Relaxed structures: Ca6ZrSe8

In Ca6ZrSe8, every Ca atom was replaced by Sr or Ba. Each began in the structure of Ca6ZrSe8, and the atoms and the lattice relaxed within its symmetry.

Ca6ZrSe8 (Fm-3m), relaxed in PBEsol:
{"group": "Fm-3m", "cell": {"a": 11.644}, "sites": [["Ca", "24d", 0, 0.25, 0.25], ["Se", "8c", 0.25, 0.25, 0.25], ["Se", "24e", 0, 0, 0.2331], ["Zr", "4a", 0, 0, 0]]}

Sr6ZrSe8 (Fm-3m), relaxed in PBEsol:
{"group": "Fm-3m", "cell": {"a": 12.24}, "sites": [["Se", "8c", 0.25, 0.25, 0.25], ["Se", "24e", 0, 0, 0.2228], ["Sr", "24d", 0, 0.25, 0.25], ["Zr", "4a", 0, 0, 0]]}

Ba6ZrSe8 (Fm-3m), relaxed in PBEsol:
{"group": "Fm-3m", "cell": {"a": 12.856}, "sites": [["Ba", "24d", 0, 0.25, 0.25], ["Se", "8c", 0.25, 0.25, 0.25], ["Se", "24e", 0, 0, 0.2129], ["Zr", "4a", 0, 0, 0]]}

Sr6ZrSe8 (Fm-3m), held on the lattice of Ca6ZrSe8, relaxed in r2SCAN:
{"group": "Fm-3m", "cell": {"a": 11.779}, "sites": [["Se", "8c", 0.25, 0.25, 0.25], ["Se", "24e", 0, 0, 0.23], ["Sr", "24d", 0, 0.25, 0.25], ["Zr", "4a", 0, 0, 0]]}

Sr6ZrSe8 (Fm-3m), held on the lattice of Ca6ZrSe8, relaxed in PBEsol:
{"group": "Fm-3m", "cell": {"a": 11.644}, "sites": [["Se", "8c", 0.25, 0.25, 0.25], ["Se", "24e", 0, 0, 0.2308], ["Sr", "24d", 0, 0.25, 0.25], ["Zr", "4a", 0, 0, 0]]}
